Relaxed structures: Hf2NbGe

One point defect at a time was put into Hf2NbGe: Hf-on-Ge antisite; Ge-on-Hf antisite. The perfect cell has 32 atoms. Its lattice was held, and the atoms relaxed.

A neutral Hf-on-Ge antisite in Hf2NbGe (P4/mmm), 32-atom cell, relaxed in r2SCAN (VASP):
{"group": "I4/mmm", "cell": {"a": 9.918, "c": 12.257}, "sites": [["Ge", "2b", 0, 0, 0.5], ["Ge", "4c", 0, 0.5, 0], ["Ge", "8h", 0.2412, 0.2412, 0], ["Hf", "2a", 0, 0, 0], ["Hf", "16n", 0, 0.2496, 0.3805], ["Hf", "16n", 0, 0.2572, 0.1269], ["Nb", "4d", 0, 0.5, 0.25], ["Nb", "4e", 0, 0, 0.2465], ["Nb", "8f", 0.25, 0.25, 0.25]]}

A neutral Hf-on-Ge antisite in Hf2NbGe (P4/mmm), 32-atom cell, relaxed in PBEsol (GPAW):
{"group": "I4/mmm", "cell": {"a": 9.851, "c": 12.164}, "sites": [["Ge", "2b", 0, 0, 0.5], ["Ge", "4c", 0, 0.5, 0], ["Ge", "8h", 0.2425, 0.2425, 0], ["Hf", "2a", 0, 0, 0], ["Hf", "16n", 0, 0.2492, 0.3801], ["Hf", "16n", 0, 0.2572, 0.1266], ["Nb", "4d", 0, 0.5, 0.25], ["Nb", "4e", 0, 0, 0.2469], ["Nb", "8f", 0.25, 0.25, 0.25]]}

A neutral Ge-on-Hf antisite in Hf2NbGe (P4/mmm), 32-atom cell, relaxed in r2SCAN (VASP):
{"group": "I4mm", "cell": {"a": 9.918, "c": 12.257}, "sites": [["Ge", "2a", 0, 0, 0.0884], ["Ge", "8d", 0, 0.2507, 0.7504], ["Ge", "8d", 0, 0.2574, 0.256], ["Hf", "2a", 0, 0, 0.3565], ["Hf", "2a", 0, 0, 0.6238], ["Hf", "2a", 0, 0, 0.8644], ["Hf", "4b", 0, 0.5, 0.1318], ["Hf", "4b", 0, 0.5, 0.3767], ["Hf", "8c", 0.2479, 0.2479, 0.1305], ["Hf", "8c", 0.2485, 0.2485, 0.8737], ["Nb", "8d", 0, 0.2481, 0.5003], ["Nb", "8d", 0, 0.2494, 0.0016]]}

A neutral Ge-on-Hf antisite in Hf2NbGe (P4/mmm), 32-atom cell, relaxed in PBEsol (GPAW):
{"group": "I4mm", "cell": {"a": 9.851, "c": 12.164}, "sites": [["Ge", "2a", 0, 0, 0.1012], ["Ge", "8d", 0, 0.2503, 0.7511], ["Ge", "8d", 0, 0.2558, 0.2531], ["Hf", "2a", 0, 0, 0.3576], ["Hf", "2a", 0, 0, 0.6251], ["Hf", "2a", 0, 0, 0.8696], ["Hf", "4b", 0, 0.5, 0.1301], ["Hf", "4b", 0, 0.5, 0.3757], ["Hf", "8c", 0.2491, 0.2491, 0.1295], ["Hf", "8c", 0.2492, 0.2492, 0.8734], ["Nb", "8d", 0, 0.2482, 0.4997], ["Nb", "8d", 0, 0.2497, 0.0019]]}
